Crystal record: Fe5CoRh2 (P4/mmm)

This crystal was built from Fe5Rh3 (Im-3m; itself a constructed crystal) by replacing 33.3% of the Rh by Co in an ordered pattern, then rearranging the Co and Rh atoms into a pattern of space group P4/mmm.

Method
Our DFT code relaxed the cell in PBEsol, with our DFT code's soft PAW datasets, plane waves to 420 eV, Gaussian smearing of 0.1 eV. That geometry also served for the hybrid HSE06 (our DFT code). A copy was also relaxed with the machine-learned potential MACE-MPA-0.

Computing times, on virtual CPUs of a shared AMD EPYC server
Method | k-points | One run
PBEsol (our DFT code) | 6×6×6 | 1.9 min on 2 CPUs
r2SCAN (VASP) | 6×6×6 | not given
HSE06 (our DFT code) | 6×6×6 | 88 s on 16 CPUs
MACE-MPA-0 | n/a | under 1 s on 1 CPU
One run is the wall time to compute the 16-atom cell from scratch, at fixed geometry with those k-points, plus any analysis of its bands, orbitals and charges, which differs between methods.

HSE06 tends to make a metal's bands too wide and its moments too large, so a GGA is often nearer to measurement. The spins were started parallel, and another order may lie lower. The k-mesh alone can make changes of about 3% in the density of states, so its trend here is hardly resolved.

Structure
data_Fe5CoRh2
_symmetry_space_group_name_H-M 'P4/mmm'
_symmetry_Int_Tables_number 123
_cell_length_a 5.789
_cell_length_b 5.789
_cell_length_c 5.791
_cell_angle_alpha 90
_cell_angle_beta 90
_cell_angle_gamma 90
loop_
_atom_site_label
_atom_site_fract_x
_atom_site_fract_y
_atom_site_fract_z
Fe1 0 0 0
Fe2 0.5 0.5 0.5
Fe3 0.2492 0.2492 0.2419
Co1 0 0.5 0
Rh1 0 0.5 0.5
Rh2 0 0 0.5
Rh3 0.5 0.5 0

Stability
At 0 K, PBEsol finds no imaginary vibration at the zone centre. In PBEsol another ordering, of space group P42/mmc, lies 5 meV/atom lower.

Properties
Property | PBEsol | HSE06 | MACE-MPA-0
Formation energy (eV/atom) | 0.017 | n/a | −0.026
Spin moment per atom (μB) | 2.22 | 2.38 | n/a
Volume per atom (Å³) | 12.13 | n/a | 12.76
Bulk modulus (GPa) | 217 | n/a | 204

It has no band gap in PBEsol, and the states at the Fermi level are mainly Fe d. It has none in HSE06 either.